Relaxed structures: Pt(111) on LaGaO3(120) (orthorhombic perovskite structure)

The metal film is strained to fit the substrate, and the learned potential PET-MAD placed it. DFT then relaxed the substrate's upper half and the film's two nearest planes, with the rest of the film rigid.

The substrate's slab alone (12 Ga, 12 La and 36 O atoms), relaxed in r2SCAN+rVV10:
60
Lattice="0 5.5075 0 -13.4281 0 0 0 0 29.3222" pbc="T T F"
O -12.5 0.548 5.5
O -5.732 4.667 5.714
La -1.047 5.444 6.385
La -7.69 0.042 6.486
Ga -11.152 5.505 6.522
Ga -4.421 0.019 6.577
O -3.196 1.364 6.61
O -7.574 2.325 6.558
O -0.87 3.146 6.55
O -9.814 4.277 6.776
O -10.318 1.453 7.332
O -3.433 4.195 7.437
Ga -2.248 2.703 7.809
Ga -8.956 2.759 7.796
La -12.398 2.671 7.899
La -5.59 2.873 7.903
O -5.589 0.497 8.012
O -12.283 5.054 8.016
O -1.051 1.226 8.467
O -7.623 4.105 8.588
O -8.114 1.268 8.983
O -1.228 4.042 9.093
O -3.394 2.343 9.405
O -10.064 3.145 9.445
La -10.095 0.018 9.54
Ga -6.723 0.019 9.611
La -3.258 5.47 9.649
Ga -0.018 5.489 9.59
O -12.252 1.498 10.022
O -5.337 4.251 10.165
O -5.844 1.477 10.591
O -12.374 4.235 10.673
La -7.938 2.718 11.01
Ga -11.184 2.722 11.069
Ga -4.467 2.786 11.056
La -1.1 2.769 11.105
O -1.134 0.391 11.201
O -7.811 5.094 11.241
O -9.955 1.287 11.552
O -3.091 4.045 11.651
O -3.534 1.382 12.093
O -10.138 3.97 12.201
O -12.339 2.252 12.637
O -5.585 3.276 12.659
La -5.59 0.134 12.774
La -12.226 5.384 12.816
Ga -8.94 5.467 12.838
Ga -2.232 0.008 12.852
O -7.755 1.456 13.216
O -0.917 4.161 13.291
O -1.342 1.483 13.939
O -7.987 4.125 14.047
O -10.298 0.416 14.112
Ga -0.031 2.745 14.115
Ga -6.756 2.782 14.076
O -3.601 5.078 14.103
La -3.475 2.8 14.174
La -10.117 2.704 14.263
O -5.447 1.904 14.933
O -12.113 3.487 15.023

The strained film alone (48 Pt atoms), relaxed in r2SCAN+rVV10:
48
Lattice="0 5.5075 0 -13.4281 0 0 0 0 29.3222" pbc="T T F"
Pt -10.104 0.75 16.711
Pt -1.151 0.749 16.701
Pt -5.626 0.752 16.695
Pt -12.342 2.126 16.702
Pt -7.864 2.127 16.698
Pt -3.388 2.128 16.701
Pt -10.102 3.502 16.704
Pt -5.626 3.503 16.692
Pt -1.15 3.502 16.697
Pt -12.341 4.879 16.703
Pt -7.867 4.88 16.696
Pt -3.388 4.88 16.705
Pt -13.158 0.685 19.085
Pt -8.678 0.684 19.087
Pt -4.205 0.684 19.082
Pt -10.918 2.06 19.084
Pt -6.443 2.061 19.088
Pt -1.968 2.062 19.082
Pt -13.157 3.438 19.084
Pt -8.679 3.439 19.079
Pt -4.206 3.44 19.085
Pt -10.919 4.817 19.086
Pt -6.442 4.815 19.075
Pt -1.967 4.816 19.087
Pt -11.754 0.617 21.451
Pt -7.278 0.617 21.451
Pt -2.802 0.617 21.451
Pt -9.516 1.994 21.451
Pt -5.04 1.994 21.451
Pt -0.564 1.994 21.451
Pt -11.754 3.371 21.451
Pt -7.278 3.371 21.451
Pt -2.802 3.371 21.451
Pt -9.516 4.747 21.451
Pt -5.04 4.747 21.451
Pt -0.564 4.747 21.451
Pt -10.262 0.617 23.718
Pt -5.786 0.617 23.718
Pt -1.31 0.617 23.718
Pt -12.5 1.994 23.718
Pt -8.024 1.994 23.718
Pt -3.548 1.994 23.718
Pt -10.262 3.371 23.718
Pt -5.786 3.371 23.718
Pt -1.31 3.371 23.718
Pt -12.5 4.747 23.718
Pt -8.024 4.747 23.718
Pt -3.548 4.747 23.718

The substrate's slab alone (12 Ga, 12 La and 36 O atoms), relaxed in r2SCAN+rVV10:
60
Lattice="0 5.5075 0 -13.4281 0 0 0 0 29.3222" pbc="T T F"
O -12.5 0.548 5.5
O -5.732 4.667 5.714
La -1.047 5.444 6.385
La -7.69 0.042 6.486
Ga -11.152 5.505 6.522
Ga -4.421 0.019 6.577
O -3.196 1.364 6.61
O -7.574 2.325 6.558
O -0.87 3.146 6.55
O -9.814 4.277 6.776
O -10.318 1.453 7.332
O -3.433 4.195 7.437
Ga -2.248 2.703 7.809
Ga -8.956 2.759 7.796
La -12.398 2.671 7.899
La -5.59 2.873 7.903
O -5.589 0.497 8.012
O -12.283 5.054 8.016
O -1.051 1.226 8.467
O -7.623 4.105 8.588
O -8.114 1.268 8.983
O -1.228 4.042 9.093
O -3.394 2.343 9.405
O -10.064 3.145 9.445
La -10.095 0.018 9.54
Ga -6.723 0.019 9.611
La -3.258 5.47 9.649
Ga -0.018 5.489 9.59
O -12.252 1.498 10.022
O -5.337 4.251 10.165
O -5.85 1.474 10.592
O -12.371 4.236 10.662
La -7.942 2.717 11.014
Ga -11.18 2.726 11.066
Ga -4.469 2.783 11.055
La -1.099 2.771 11.114
O -1.127 0.389 11.202
O -7.811 5.094 11.242
O -9.967 1.281 11.554
O -3.084 4.038 11.657
O -3.544 1.373 12.084
O -10.136 3.965 12.197
O -12.336 2.276 12.643
O -5.593 3.271 12.656
La -5.599 0.132 12.769
La -12.226 5.406 12.781
Ga -8.945 5.458 12.843
Ga -2.235 0.007 12.856
O -7.768 1.454 13.217
O -0.891 4.182 13.308
O -1.361 1.499 13.905
O -10.316 0.395 14.108
Ga -0.036 2.743 14.129
Ga -6.765 2.779 14.077
O -7.989 4.127 14.05
O -3.608 5.076 14.101
La -3.49 2.796 14.175
La -10.136 2.695 14.271
O -5.458 1.9 14.931
O -12.117 3.356 15.124

The strained film alone (48 Pt atoms), relaxed in r2SCAN+rVV10:
48
Lattice="0 5.5075 0 -13.4281 0 0 0 0 29.3222" pbc="T T F"
Pt -9.262 0.389 16.846
Pt -4.786 0.389 16.846
Pt -0.31 0.389 16.846
Pt -11.5 1.766 16.846
Pt -7.024 1.766 16.846
Pt -2.548 1.766 16.846
Pt -9.262 3.143 16.846
Pt -4.786 3.143 16.846
Pt -0.31 3.143 16.846
Pt -11.5 4.52 16.846
Pt -7.024 4.52 16.846
Pt -2.548 4.52 16.846
Pt -12.527 0.376 19.263
Pt -8.051 0.376 19.263
Pt -3.575 0.376 19.263
Pt -10.289 1.753 19.263
Pt -5.813 1.753 19.263
Pt -1.337 1.753 19.263
Pt -12.527 3.13 19.263
Pt -8.051 3.13 19.263
Pt -3.575 3.13 19.263
Pt -10.289 4.507 19.263
Pt -5.813 4.507 19.263
Pt -1.337 4.507 19.263
Pt -11.227 0.363 21.642
Pt -6.751 0.363 21.642
Pt -2.275 0.363 21.642
Pt -8.989 1.74 21.642
Pt -4.513 1.74 21.642
Pt -0.037 1.74 21.642
Pt -11.227 3.116 21.642
Pt -6.751 3.116 21.642
Pt -2.275 3.116 21.642
Pt -8.989 4.493 21.642
Pt -4.513 4.493 21.642
Pt -0.037 4.493 21.642
Pt -9.735 0.363 23.909
Pt -5.259 0.363 23.909
Pt -0.783 0.363 23.909
Pt -11.973 1.74 23.909
Pt -7.497 1.74 23.909
Pt -3.021 1.74 23.909
Pt -9.735 3.116 23.909
Pt -5.259 3.116 23.909
Pt -0.783 3.116 23.909
Pt -11.973 4.493 23.909
Pt -7.497 4.493 23.909
Pt -3.021 4.493 23.909
